Relaxed point defects in K2ZrTe3 (P21/m)

Each is one defect in a periodic cell, named by the atoms that it adds and removes. Nearby atoms may have rearranged, and its site needn't be the most stable one. Unless it was free, the lattice is the bulk crystal's, which may come from another functional.

K in place of one Zr atom (K17Te24Zr7, charge -3), relaxed in r2SCAN:
48
Lattice="8.5581 -8.6414 0.1468 -8.5581 -8.6414 -0.1468 -7.4018 0 -11.6425" pbc="T T T"
Te -10.018 -11.81 -11.518
Te -10.049 -7.562 -11.519
Te -10.013 -3.298 -11.522
Te -1.416 -7.558 -11.316
K -6.878 -7.567 -10.093
K -6.862 -16.204 -9.874
K -6.876 -11.941 -9.855
K -6.881 -3.182 -9.851
Zr -11.029 -9.696 -9.662
Zr -2.516 -9.72 -9.659
Zr -11.028 -5.41 -9.676
Zr -2.512 -5.39 -9.666
Te -12.468 -7.552 -8.255
Te -4.026 -7.558 -8.306
Te -3.866 -11.913 -8.113
Te -8.759 -9.685 -8.072
Te -8.766 -5.44 -8.075
Te -3.869 -3.202 -8.112
Te -0.285 -9.705 -8.007
Te -0.287 -5.416 -8.009
K -5.814 -5.418 -6.056
K -5.882 -14.039 -5.987
K -5.805 -9.712 -6.046
K 2.665 -9.725 -5.842
K -1.845 -7.557 -5.739
K -1.421 -11.708 -5.566
K -10.179 -7.557 -5.618
K -1.417 -3.413 -5.57
Te 0.882 -7.551 -4.001
Te -7.137 -11.799 -3.657
Te -7.215 -7.562 -3.654
Te -3.305 -13.671 -3.6
Te -3.324 -1.456 -3.625
Te 1.418 -11.967 -3.515
Te -3.5 -9.631 -3.404
Te -3.507 -5.513 -3.408
Zr -4.868 -11.896 -2.08
K 3.564 -7.565 -2.098
Zr 3.696 -11.882 -1.951
Zr -4.971 -7.572 -2.03
K -0.448 -9.68 -1.8
K -0.451 -5.434 -1.793
K -0.555 -1.088 -1.654
K -0.54 -14.03 -1.64
Te -5.892 -9.689 -0.176
Te 2.671 -14.084 -0.032
Te 2.607 -9.977 0.002
Te 2.595 -5.159 0.01

K in place of one Zr atom (K17Te24Zr7, charge -2, atomic moments summing to 0.6 μB), relaxed in r2SCAN:
48
Lattice="8.5581 -8.6414 0.1468 -8.5581 -8.6414 -0.1468 -7.4018 0 -11.6425" pbc="T T T"
Te -4.814 -5.18 -11.596
Te -10.034 -11.867 -11.532
Te -10.097 -7.552 -11.508
Te -10.032 -3.234 -11.533
Te -1.334 -7.551 -11.297
K -6.888 -7.567 -10.04
K -6.843 -16.204 -9.912
K -6.891 -11.978 -9.849
K -6.891 -3.16 -9.849
Zr -11.054 -9.734 -9.694
Zr -11.06 -5.359 -9.703
Zr -2.495 -9.665 -9.632
Zr -2.49 -5.431 -9.644
Te -12.456 -7.552 -8.311
Te -4.01 -7.545 -8.258
Te -3.872 -11.882 -8.117
Te -8.794 -9.711 -8.107
Te -8.802 -5.41 -8.107
Te -3.871 -3.23 -8.124
Te -0.272 -9.671 -7.969
Te -0.282 -5.468 -7.952
K -5.775 -14.087 -6.12
K -5.866 -9.783 -6.022
K 2.785 -9.688 -5.992
K -5.87 -5.346 -6.024
K -10.176 -7.557 -5.66
K -1.865 -7.569 -5.676
K -1.441 -11.714 -5.591
K -1.44 -3.393 -5.594
Te 0.948 -7.585 -3.913
Te -7.155 -12.113 -3.678
Te -7.229 -7.566 -3.691
Te -3.28 -13.71 -3.639
Te -3.285 -1.413 -3.641
Te 1.4 -11.625 -3.537
Te -3.537 -9.681 -3.403
Te -3.539 -5.466 -3.408
Zr -4.837 -12.001 -2.074
Zr -5.003 -7.578 -2.038
K 3.663 -7.565 -2.009
Zr 3.732 -11.785 -1.944
K -0.478 -13.947 -1.715
K -0.486 -1.164 -1.71
K -0.566 -9.642 -1.614
K -0.557 -5.47 -1.632
Te -5.907 -9.737 -0.226
Te 2.653 -14.045 -0.086
Te 2.609 -9.965 0.043

Zr in place of one Te atom (K16Te23Zr9, charge +2), loosely relaxed in r2SCAN:
48
Lattice="8.5581 -8.6414 0.1468 -8.5581 -8.6414 -0.1468 -7.4018 0 -11.6425" pbc="T T T"
Te -1.411 -7.557 -11.507
K -6.852 -11.898 -9.973
Zr -11.165 -7.56 -10.034
K -6.541 -7.564 -9.986
K -6.843 -3.223 -9.987
K -6.987 -16.199 -9.897
Zr -11.228 -10.698 -9.906
Zr -2.663 -13.06 -9.77
Zr -2.44 -9.469 -9.577
Zr -2.44 -5.618 -9.575
Te -9.083 -9.399 -8.787
Te -9.081 -5.717 -8.794
Te -4.061 -11.547 -7.99
Te -0.206 -9.835 -7.956
Te -3.914 -7.555 -8.022
Te -4.065 -3.581 -7.986
Te -4.309 -16.232 -7.858
Te -0.205 -5.295 -7.944
K -5.965 -13.945 -5.977
K -5.871 -9.685 -6.019
K -5.879 -5.439 -6.022
K -10.153 -7.54 -5.904
K 2.569 -9.842 -5.823
K -1.511 -11.935 -5.602
K -1.429 -7.558 -5.607
K -1.499 -3.169 -5.609
Te -7.171 -7.56 -3.832
Te -7.081 -11.824 -3.552
Te -3.442 -14.106 -3.536
Te 1.469 -11.947 -3.397
Te -3.376 -9.701 -3.444
Te 5.111 -9.669 -3.401
Te 1.364 -7.56 -3.443
Te -3.355 -5.424 -3.435
Zr -4.895 -7.553 -2.4
Zr -4.752 -12.019 -2.109
Zr 3.809 -11.763 -1.972
Zr 3.636 -7.577 -1.92
K -0.411 -14.182 -1.773
K -0.409 -0.94 -1.782
K -0.469 -9.779 -1.594
K -0.451 -5.34 -1.591
Te -5.53 -9.483 -0.222
Te -5.556 -5.629 -0.21
Te -2.46 -12.235 -0.116
Te 2.718 -9.748 -0.096
Te 2.723 -5.383 -0.095
Te -2.469 -2.884 -0.125

Zr in place of one Te atom (K16Te23Zr9, charge +4, atomic moments summing to 1.3 μB), loosely relaxed in r2SCAN:
48
Lattice="8.5581 -8.6414 0.1468 -8.5581 -8.6414 -0.1468 -7.4018 0 -11.6425" pbc="T T T"
Te -10.1 -7.7 -11.603
Te -9.894 -11.857 -11.547
Te -1.261 -7.641 -11.516
K -7.18 -7.793 -9.974
K -6.874 -16.311 -9.884
K -6.991 -3.185 -9.877
K -6.897 -12.044 -9.788
Zr -11.01 -9.747 -9.679
Zr -10.957 -5.565 -9.739
Zr -2.457 -10.048 -9.644
Zr -2.416 -5.279 -9.626
Te -4.032 -7.628 -8.871
Te -12.444 -7.644 -8.341
Te -3.805 -12.048 -8.169
Te -8.753 -5.482 -8.168
Te -3.913 -3.311 -8.217
Te -8.872 -9.861 -7.994
Te -0.293 -9.657 -8.017
Te -0.295 -5.516 -7.98
K -5.831 -14.132 -6.4
K -5.821 -9.807 -6.199
K 2.704 -9.811 -6.072
K -5.858 -5.557 -6.137
K -1.965 -7.553 -5.936
K -1.257 -11.783 -5.706
K -10.104 -7.487 -5.732
K -1.611 -3.405 -5.581
Te -7.075 -12.038 -3.773
Te -7.183 -7.729 -3.756
Te -3.138 -13.555 -3.678
Te -3.371 -9.564 -3.664
Te 1.625 -11.931 -3.592
Te -3.46 -5.546 -3.511
Te 2.218 -8.113 -3.061
Zr 2.95 -5.533 -2.721
Zr -4.966 -7.722 -2.128
Zr -4.538 -11.412 -1.931
K -0.382 -14.074 -1.806
K -0.446 -9.841 -1.836
K -0.594 -5.668 -1.764
K -0.519 -1.251 -1.833
Zr 3.546 -12.495 -1.731
Zr 3.467 -7.688 -0.346
Te -6.004 -9.7 -0.223
Te -2.611 -3.416 -0.052
Te 2.555 -14.346 0.011
Te 2.639 -10.302 0.015
Te 2.606 -4.995 0.009

Zr in place of one Te atom (K16Te23Zr9, charge -2), loosely relaxed in r2SCAN:
48
Lattice="8.5581 -8.6414 0.1468 -8.5581 -8.6414 -0.1468 -7.4018 0 -11.6425" pbc="T T T"
Te -9.996 -11.872 -11.574
Te -10.132 -7.61 -11.564
Te -10.111 -3.153 -11.622
Te -5.178 -5.273 -11.371
Te -1.052 -7.644 -11.316
K -6.907 -11.917 -9.971
K -7.02 -7.675 -9.866
Zr -2.655 -5.516 -9.889
K -6.761 -16.279 -9.836
K -7.05 -3.01 -9.829
Zr -11.12 -9.868 -9.741
Zr -2.533 -9.491 -9.687
Zr -11.068 -5.356 -9.744
Te -3.88 -11.831 -8.27
Te -12.406 -7.565 -8.345
Te -4.043 -7.564 -8.178
Te -8.809 -5.383 -8.152
Te -3.966 -3.241 -8.153
Te -8.86 -9.825 -8.077
Te -0.399 -5.412 -8.044
Te -0.368 -9.634 -7.828
K -5.945 -13.955 -6.801
K 2.663 -9.762 -6.097
K -5.903 -5.397 -6.081
K -5.86 -9.923 -6.038
K -10.094 -7.591 -5.784
K -1.609 -11.872 -5.62
K -1.784 -7.486 -5.632
K -1.635 -3.318 -5.611
Te -7.179 -7.685 -3.759
Te 1.543 -4.07 -3.674
Te 1.322 -11.762 -3.577
Zr 2.941 -6.724 -3.502
Te -3.116 -14.101 -3.396
Te -3.526 -9.842 -3.433
Te -3.573 -5.362 -3.44
Te 4.697 -9.366 -3.302
Zr -4.91 -7.712 -2.112
Zr 3.55 -11.738 -1.891
K -0.542 -1.285 -1.944
Zr -4.813 -12.399 -1.785
K -0.321 -14.067 -1.663
K -0.528 -9.617 -1.719
K -0.712 -5.448 -1.541
Zr 3.946 -7.087 -1.109
Te -5.951 -9.845 -0.305
Te 2.67 -14.062 -0.116
Te 2.586 -9.658 0.004

Zr in place of one Te atom (K16Te23Zr9, charge +3, atomic moments summing to 0.6 μB), loosely relaxed in r2SCAN:
48
Lattice="8.5581 -8.6414 0.1468 -8.5581 -8.6414 -0.1468 -7.4018 0 -11.6425" pbc="T T T"
Te -9.901 -11.819 -11.552
Te -10.092 -7.701 -11.594
Te -1.249 -7.639 -11.523
K -7.176 -7.816 -9.972
K -6.99 -3.187 -9.884
K -6.886 -16.285 -9.85
K -6.908 -12.027 -9.781
Zr -2.488 -10.046 -9.691
Zr -11.018 -9.756 -9.659
Zr -10.962 -5.554 -9.737
Zr -2.438 -5.281 -9.666
Te -4.034 -7.636 -8.858
Te -12.443 -7.633 -8.313
Te -3.823 -12.058 -8.171
Te -8.734 -5.484 -8.177
Te -3.934 -3.3 -8.209
Te -8.87 -9.851 -7.968
Te -0.304 -9.662 -8.049
Te -0.307 -5.502 -7.985
K -5.848 -14.131 -6.397
K -5.809 -9.823 -6.203
K -5.837 -5.574 -6.156
K 2.687 -9.81 -6.081
K -1.962 -7.563 -5.964
K -1.245 -11.779 -5.745
K -10.103 -7.457 -5.726
K -1.608 -3.41 -5.591
Te -7.067 -12.057 -3.759
Te -3.108 -13.52 -3.685
Te -3.372 -9.561 -3.665
Te -7.184 -7.736 -3.75
Te 1.617 -11.958 -3.606
Te -3.454 -5.545 -3.517
Te 2.248 -8.129 -3.035
Zr 3.001 -5.557 -2.711
Zr -4.958 -7.731 -2.117
Zr -4.586 -11.401 -1.923
K -0.444 -9.853 -1.851
K -0.391 -14.076 -1.788
K -0.576 -5.683 -1.761
K -0.509 -1.264 -1.815
Zr 3.536 -12.507 -1.723
Zr 3.473 -7.661 -0.307
Te -6.018 -9.674 -0.2
Te -2.61 -3.437 -0.069
Te 2.55 -14.355 0.017
Te 2.634 -10.311 0
Te 2.634 -4.964 -0.001

Zr in place of one Te atom (K16Te23Zr9, charge +5, atomic moments summing to 0.6 μB), loosely relaxed in r2SCAN:
48
Lattice="8.5581 -8.6414 0.1468 -8.5581 -8.6414 -0.1468 -7.4018 0 -11.6425" pbc="T T T"
Te -10.108 -7.693 -11.605
Te -9.891 -11.865 -11.55
K -6.879 -16.327 -9.911
K -7.202 -7.764 -9.944
K -6.968 -3.196 -9.897
K -6.913 -12.043 -9.78
Zr -10.995 -9.743 -9.676
Zr -10.946 -5.564 -9.727
Zr -2.411 -10.039 -9.628
Zr -2.394 -5.285 -9.626
Te -4.039 -7.634 -8.873
Te -12.448 -7.646 -8.36
Te -3.799 -12.015 -8.185
Te -3.906 -3.328 -8.243
Te -8.76 -5.455 -8.143
Te -8.869 -9.866 -7.991
Te -0.265 -9.673 -8.002
Te -0.285 -5.537 -7.983
K -5.822 -14.118 -6.456
K -5.822 -9.777 -6.22
K 2.727 -9.807 -6.065
K -5.868 -5.517 -6.133
K -1.966 -7.574 -5.933
K -1.271 -11.782 -5.67
K -10.121 -7.507 -5.745
K -1.612 -3.414 -5.596
Te -7.08 -11.995 -3.804
Te -7.196 -7.698 -3.762
Te -3.144 -13.61 -3.626
Te 1.644 -11.886 -3.553
Te -3.413 -9.579 -3.625
Te -3.46 -5.551 -3.512
Te 2.227 -8.125 -3.001
Zr 2.892 -5.508 -2.801
Zr -4.998 -7.678 -2.148
Zr -4.552 -11.476 -1.929
K -0.532 -1.245 -1.853
K -0.365 -14.052 -1.784
K -0.484 -9.817 -1.809
K -0.599 -5.665 -1.755
Zr 3.578 -12.484 -1.718
Te -5.972 -9.701 -0.255
Zr 3.442 -7.75 -0.309
Te 2.577 -14.341 0.013
Te 2.634 -10.335 0.03
Te 2.637 -5.039 -0.045
Te -2.592 -3.408 -0.044
Te 6.123 -7.656 0.105

Zr in place of one Te atom (K16Te23Zr9, charge -1, atomic moments summing to 0.7 μB), loosely relaxed in r2SCAN:
48
Lattice="8.5581 -8.6414 0.1468 -8.5581 -8.6414 -0.1468 -7.4018 0 -11.6425" pbc="T T T"
Te -10.095 -3.131 -11.589
Te -10.072 -11.96 -11.545
Te -10.154 -7.604 -11.532
Te -5.069 -5.335 -11.372
Te -1.097 -7.61 -11.32
K -6.917 -11.88 -10.023
K -6.762 -16.242 -9.908
K -7.015 -7.664 -9.835
Zr -11.047 -5.304 -9.774
K -7.026 -3.04 -9.849
Zr -11.15 -9.88 -9.709
Zr -2.575 -5.652 -9.681
Zr -2.49 -9.489 -9.559
Te -12.406 -7.561 -8.367
Te -3.9 -11.799 -8.273
Te -3.981 -3.269 -8.153
Te -8.867 -9.857 -8.111
Te -4.076 -7.575 -8.098
Te -8.815 -5.359 -8.148
Te -0.393 -5.401 -7.987
Te -0.296 -9.579 -7.823
K -5.948 -13.946 -6.881
K 2.678 -9.813 -6.112
K -5.875 -9.908 -6.002
K -5.908 -5.394 -6.034
K -10.033 -7.586 -5.818
K -1.591 -11.816 -5.632
K -1.79 -7.454 -5.592
K -1.684 -3.266 -5.578
Te -7.191 -7.658 -3.714
Zr 2.976 -6.71 -3.681
Te 1.51 -4.135 -3.713
Te -3.12 -14.071 -3.484
Te 1.319 -11.737 -3.533
Te -3.527 -9.826 -3.425
Te 4.694 -9.38 -3.356
Te -3.555 -5.334 -3.406
Zr -4.927 -7.719 -2.084
K -0.529 -1.305 -1.951
Zr -4.877 -12.417 -1.871
Zr 3.566 -11.747 -1.894
K -0.363 -14.053 -1.638
K -0.585 -9.683 -1.644
K -0.695 -5.467 -1.498
Zr 3.955 -7.147 -1.267
Te -5.964 -9.863 -0.333
Te 2.663 -14.031 -0.127
Te 2.608 -9.603 -0.057

Zr in place of one K atom (K15Te24Zr9, charge +3), relaxed in r2SCAN:
48
Lattice="8.5581 -8.6414 0.1468 -8.5581 -8.6414 -0.1468 -7.4018 0 -11.6425" pbc="T T T"
Te -13.526 -9.56 -11.652
Te -10.137 -11.772 -11.593
Te -10.117 -3.339 -11.579
Te -4.949 -14.192 -11.508
Te -10.145 -7.555 -11.426
K -6.814 -11.633 -9.97
K -6.817 -3.49 -9.977
Zr -6.307 -16.195 -9.803
Zr -2.429 -9.665 -9.763
K -6.873 -7.565 -9.832
Zr -2.445 -5.439 -9.757
Zr -11.053 -9.792 -9.692
Zr -11.044 -5.308 -9.68
Te -8.328 -14.329 -8.724
Te 0.244 -9.428 -8.565
Te -3.786 -11.685 -8.171
Te -3.725 -7.554 -8.232
Te -3.796 -3.417 -8.176
Te -4.093 -16.191 -8.078
Te -8.9 -9.724 -8.019
Te -8.893 -5.407 -8.01
K -5.866 -13.879 -6.083
K -5.851 -9.66 -5.988
K -5.846 -5.465 -5.989
K 2.705 -9.883 -5.934
K -1.387 -7.557 -5.728
K -10.097 -7.568 -5.581
K -1.504 -11.76 -5.528
K -1.511 -3.357 -5.528
Te -7.196 -11.874 -3.598
Te -7.201 -7.555 -3.56
Te 1.41 -7.564 -3.646
Te -3.497 -14.002 -3.527
Te 1.367 -11.889 -3.457
Te 5.061 -9.786 -3.366
Te -3.541 -9.697 -3.355
Te -3.536 -5.444 -3.355
Zr -4.898 -11.976 -2.143
Zr 3.654 -11.818 -1.986
Zr -4.965 -7.566 -2.007
Zr 3.626 -7.576 -2.041
K -0.522 -9.622 -1.685
K -0.52 -5.498 -1.684
K -0.565 -13.98 -1.625
K -0.564 -1.131 -1.628
Te 2.717 -9.67 -0.132
Te 2.715 -5.471 -0.138
Te 5.908 -7.556 0.048

Zr in place of one K atom (K15Te24Zr9, charge +2, atomic moments summing to 0.7 μB), loosely relaxed in r2SCAN:
48
Lattice="8.5581 -8.6414 0.1468 -8.5581 -8.6414 -0.1468 -7.4018 0 -11.6425" pbc="T T T"
Te -13.464 -9.675 -11.742
Te -4.984 -14.166 -11.585
Te -10.076 -11.796 -11.57
Te -10.1 -3.344 -11.555
Te -10.137 -7.553 -11.502
Te -1.214 -7.548 -11.404
K -6.82 -11.668 -9.972
K -6.825 -3.474 -9.984
Zr -6.876 -16.196 -9.945
K -6.839 -7.558 -9.843
Zr -11.073 -9.743 -9.736
Zr -2.404 -9.704 -9.691
Zr -11.124 -5.398 -9.712
Zr -2.404 -5.39 -9.662
Te -12.805 -7.586 -8.476
Te 0.163 -9.549 -8.327
Te 0.124 -5.563 -8.301
Te -3.804 -11.721 -8.174
Te -3.7 -7.56 -8.196
Te -3.815 -3.378 -8.172
Te -8.898 -9.689 -8.069
Te -8.931 -5.434 -8.07
K -5.766 -13.976 -6.101
K -5.847 -9.694 -6.021
K -5.853 -5.439 -6.014
K 2.816 -9.792 -5.926
K -10.239 -7.558 -5.685
K -1.469 -11.764 -5.567
K -1.412 -7.55 -5.608
K -1.461 -3.354 -5.577
Te -7.216 -7.567 -3.655
Te -7.172 -11.911 -3.65
Te 1.478 -7.558 -3.561
Te -3.477 -13.965 -3.472
Te 1.408 -11.822 -3.492
Te -3.528 -9.682 -3.381
Te -3.534 -5.453 -3.366
Te 5.111 -9.797 -3.304
Zr -4.939 -11.853 -2.071
Zr -5.044 -7.581 -2.001
Zr 3.708 -7.547 -2.024
Zr 3.664 -11.875 -1.943
K -0.526 -13.957 -1.756
K -0.511 -9.644 -1.666
K -0.509 -5.464 -1.671
K -0.501 -1.143 -1.685
Te 2.794 -9.639 -0.105
Te 2.79 -5.486 -0.101

One K vacancy (K31Te48Zr16, charge -1), relaxed in r2SCAN:
95
Lattice="-7.4018 8.6414 -11.6425 -7.4018 -8.6414 -11.6425 -17.1162 0 -0.2935" pbc="T T T"
K -22.85 1.078 -21.751
Zr -26.986 -1.046 -21.503
Zr -18.422 -1.053 -21.33
Te -28.499 1.081 -20.243
Te -19.925 1.08 -19.976
Te -24.75 -1.08 -19.887
Te -16.208 -0.981 -19.776
K -21.803 -1.095 -17.848
K -13.258 -1.033 -17.786
K -13.259 3.195 -17.786
K -21.804 3.255 -17.848
K -26.13 1.079 -17.551
K -26.087 -3.245 -17.499
K -17.526 -3.202 -17.391
K -17.57 1.079 -17.346
Te -23.154 1.079 -15.477
Te -23.144 -3.281 -15.449
Te -14.56 -3.226 -15.356
Te -23.144 5.441 -15.448
Te -14.561 5.386 -15.355
Te -14.575 1.08 -15.332
Te -19.425 -5.397 -15.247
Te -19.45 -1.085 -15.211
Te -19.451 3.244 -15.211
Te -10.889 -1.08 -15.097
Te -10.888 3.24 -15.096
Te -10.853 -5.404 -15.049
Zr -20.903 -3.282 -13.854
Zr -20.919 1.079 -13.864
Zr -20.903 5.441 -13.854
Zr -12.344 -3.249 -13.725
Zr -12.338 1.08 -13.731
Zr -12.345 5.409 -13.724
K -25.047 -1.099 -13.609
K -25.043 3.258 -13.608
K -24.994 -5.492 -13.479
K -16.471 -5.391 -13.492
K -16.478 -1.084 -13.472
K -16.479 3.247 -13.472
Te -21.808 -5.433 -12.03
Te -21.867 -1.095 -12.023
Te -21.865 3.256 -12.022
Te -21.808 7.594 -12.029
Te -13.32 -5.388 -11.89
Te -13.291 -1.077 -11.889
Te -13.293 3.238 -11.888
Te -13.32 7.55 -11.89
Te -18.586 -7.562 -11.712
Te -18.616 -3.242 -11.692
Te -18.636 1.078 -11.692
Te -18.616 5.399 -11.692
Te -10.134 -7.562 -11.528
Te -10.079 -3.252 -11.543
Te -10.071 1.079 -11.543
Te -10.079 5.409 -11.543
K -15.448 -3.244 -10.107
K -15.445 1.077 -10.11
K -15.449 5.4 -10.107
K -6.888 -3.373 -9.957
K -6.889 1.077 -9.962
K -6.886 5.533 -9.956
Zr -19.584 -5.435 -9.86
Zr -19.584 -1.094 -9.86
Zr -19.583 3.252 -9.86
Zr -11.021 -5.428 -9.687
Zr -11.016 -1.1 -9.705
Zr -11.017 3.26 -9.705
Te -21.036 -3.251 -8.501
Te -21.036 1.079 -8.497
Te -21.035 5.41 -8.501
Te -12.474 1.08 -8.358
Te -12.495 -3.23 -8.349
Te -12.495 5.389 -8.349
Te -17.347 -5.403 -8.245
Te -17.352 -1.077 -8.247
Te -17.352 3.236 -8.246
Te -8.809 -5.5 -8.131
Te -8.77 -1.111 -8.116
Te -8.77 3.272 -8.118
K -14.381 -1.079 -6.224
K -14.38 3.242 -6.224
K -5.811 -1.086 -6.071
K -5.812 3.248 -6.073
K -18.685 -3.239 -5.857
K -18.677 1.079 -5.848
K -10.126 -3.279 -5.746
K -10.113 1.079 -5.736
Te -15.705 1.08 -3.844
Te -7.16 1.082 -3.697
Te -12.021 -1.087 -3.607
Te -3.45 -1.078 -3.406
Zr -13.485 1.078 -2.227
Zr -4.938 1.08 -2.056
K -9.071 -1.086 -1.851
K -17.59 -0.988 -1.834
